Relaxed surfaces of Ga2SiO5 (Pnnm)

Miller indices refer to the conventional cell with roughly a = 8.0 Å, b = 8.1 Å, c = 5.7 Å. A slab's termination, or an adsorbate's site, needn't be the most stable one. Unless it was free, the lattice is the bulk crystal's, which may come from another functional.

A (110) slab with NH3 added as an adsorbate (Ga16H3NO40Si8), relaxed in r2SCAN with the first 51 atoms held:
68
Lattice="5.7427 0 0 0 11.3875 0 0 0 26.8232" pbc="T T F"
O 1.318 0.361 5.887
O 4.425 0.361 5.887
O 0 9.447 6.492
Si 0 11.093 6.516
Ga 2.871 0.9 6.595
O 2.871 2.571 7.428
Ga 0 8.51 8.01
O 0 0.049 8.213
O 2.871 0.034 8.248
O 0 6.695 8.512
O 2.871 6.814 8.904
O 1.504 9.13 8.94
O 4.238 9.13 8.94
Si 2.871 2.684 9.016
Ga 1.393 5.615 9.32
Ga 4.349 5.615 9.32
O 2.871 4.345 9.351
Si 2.871 8.405 9.378
Ga 1.461 11.258 9.41
Ga 4.282 11.258 9.41
O 0 4.364 9.455
O 1.544 2.01 9.781
O 4.198 2.01 9.781
Ga 0 2.758 10.533
O 0 10.867 10.707
O 2.871 11.009 10.711
O 2.871 8.352 11.003
O 1.319 6.08 11.255
O 4.423 6.08 11.255
O 0 3.869 12.096
Si 0 5.484 12.054
Ga 2.871 6.851 12.146
O 0 1.53 12.227
Ga 2.871 9.936 12.177
Si 0 11.302 12.269
O 1.319 10.707 13.068
O 4.423 10.707 13.068
O 2.871 8.434 13.32
O 2.871 5.778 13.613
O 0 5.919 13.617
Ga 0 2.641 13.791
O 1.544 3.39 14.542
O 4.198 3.39 14.542
O 0 1.035 14.868
Ga 1.461 5.528 14.913
Ga 4.282 5.528 14.913
Si 2.871 8.382 14.945
O 2.871 1.055 14.972
Ga 1.393 11.172 15.003
Ga 4.349 11.172 15.003
Si 2.871 2.715 15.308
O 1.515 7.623 15.387
O 4.207 7.589 15.386
O 2.882 9.949 15.41
O 5.677 10 15.696
O 0.001 5.335 16.121
O 2.869 5.319 16.073
Ga 5.722 8.239 16.259
O 2.871 2.813 16.914
N 1.486 0.272 17.207
H 2.012 1.134 17.378
H 0.552 0.424 17.568
Ga 2.872 4.513 17.731
Si 0.001 5.694 17.803
O 5.742 7.339 17.816
H 1.894 10.92 17.769
O 1.314 5.034 18.451
O 4.429 5.035 18.45

A (110) slab with NH3 added as an adsorbate (Ga16H3NO40Si8), relaxed in r2SCAN with the first 51 atoms held:
68
Lattice="5.7427 0 0 0 11.3875 0 0 0 26.8232" pbc="T T F"
O 1.318 0.361 5.887
O 4.425 0.361 5.887
O 0 9.447 6.492
Si 0 11.093 6.516
Ga 2.871 0.9 6.595
O 2.871 2.571 7.428
Ga 0 8.51 8.01
O 0 0.049 8.213
O 2.871 0.034 8.248
O 0 6.695 8.512
O 2.871 6.814 8.904
O 1.504 9.13 8.94
O 4.238 9.13 8.94
Si 2.871 2.684 9.016
Ga 1.393 5.615 9.32
Ga 4.349 5.615 9.32
O 2.871 4.345 9.351
Si 2.871 8.405 9.378
Ga 1.461 11.258 9.41
Ga 4.282 11.258 9.41
O 0 4.364 9.455
O 1.544 2.01 9.781
O 4.198 2.01 9.781
Ga 0 2.758 10.533
O 0 10.867 10.707
O 2.871 11.009 10.711
O 2.871 8.352 11.003
O 1.319 6.08 11.255
O 4.423 6.08 11.255
O 0 3.869 12.096
Si 0 5.484 12.054
Ga 2.871 6.851 12.146
O 0 1.53 12.227
Ga 2.871 9.936 12.177
Si 0 11.302 12.269
O 1.319 10.707 13.068
O 4.423 10.707 13.068
O 2.871 8.434 13.32
O 2.871 5.778 13.613
O 0 5.919 13.617
Ga 0 2.641 13.791
O 1.544 3.39 14.542
O 4.198 3.39 14.542
O 0 1.035 14.868
Ga 1.461 5.528 14.913
Ga 4.282 5.528 14.913
Si 2.871 8.382 14.945
O 2.871 1.055 14.972
Ga 1.393 11.172 15.003
Ga 4.349 11.172 15.003
Si 2.871 2.715 15.308
O 1.508 7.635 15.408
O 4.255 7.696 15.416
O 2.853 9.977 15.426
O 5.717 10.112 15.795
O 2.873 5.338 16.085
O 5.738 5.271 16.106
Ga 0.086 8.319 16.459
O 2.819 2.78 16.899
Ga 2.827 4.444 17.718
Si 5.664 5.578 17.795
O 5.454 7.19 17.848
H 2.035 9.925 17.873
N 1.457 9.104 18.003
H 2.061 8.314 18.218
O 4.426 4.792 18.449
O 1.307 5.072 18.441
H 0.885 9.238 18.83

A (110) slab with NH3 added as an adsorbate (Ga16H3NO40Si8), relaxed in r2SCAN with the first 51 atoms held:
68
Lattice="5.7427 0 0 0 11.3875 0 0 0 26.8232" pbc="T T F"
O 1.318 0.361 5.887
O 4.425 0.361 5.887
O 0 9.447 6.492
Si 0 11.093 6.516
Ga 2.871 0.9 6.595
O 2.871 2.571 7.428
Ga 0 8.51 8.01
O 0 0.049 8.213
O 2.871 0.034 8.248
O 0 6.695 8.512
O 2.871 6.814 8.904
O 1.504 9.13 8.94
O 4.238 9.13 8.94
Si 2.871 2.684 9.016
Ga 1.393 5.615 9.32
Ga 4.349 5.615 9.32
O 2.871 4.345 9.351
Si 2.871 8.405 9.378
Ga 1.461 11.258 9.41
Ga 4.282 11.258 9.41
O 0 4.364 9.455
O 1.544 2.01 9.781
O 4.198 2.01 9.781
Ga 0 2.758 10.533
O 0 10.867 10.707
O 2.871 11.009 10.711
O 2.871 8.352 11.003
O 1.319 6.08 11.255
O 4.423 6.08 11.255
O 0 3.869 12.096
Si 0 5.484 12.054
Ga 2.871 6.851 12.146
O 0 1.53 12.227
Ga 2.871 9.936 12.177
Si 0 11.302 12.269
O 1.319 10.707 13.068
O 4.423 10.707 13.068
O 2.871 8.434 13.32
O 2.871 5.778 13.613
O 0 5.919 13.617
Ga 0 2.641 13.791
O 1.544 3.39 14.542
O 4.198 3.39 14.542
O 0 1.035 14.868
Ga 1.461 5.528 14.913
Ga 4.282 5.528 14.913
Si 2.871 8.382 14.945
O 2.871 1.055 14.972
Ga 1.393 11.172 15.003
Ga 4.349 11.172 15.003
Si 2.871 2.715 15.308
O 1.493 7.64 15.351
O 4.25 7.642 15.35
O 2.871 9.983 15.373
O 0 10.095 15.817
O 0 5.328 16.118
O 2.871 5.366 16.081
Ga 0 8.279 16.285
O 2.87 2.826 16.9
Ga 2.871 4.494 17.72
Si 5.742 5.679 17.796
O 5.736 7.33 17.82
N 2.838 8.497 18.152
O 4.419 5.05 18.447
O 1.326 5.059 18.447
H 2.047 7.9 18.381
H 3.669 7.969 18.406
H 2.793 9.274 18.802
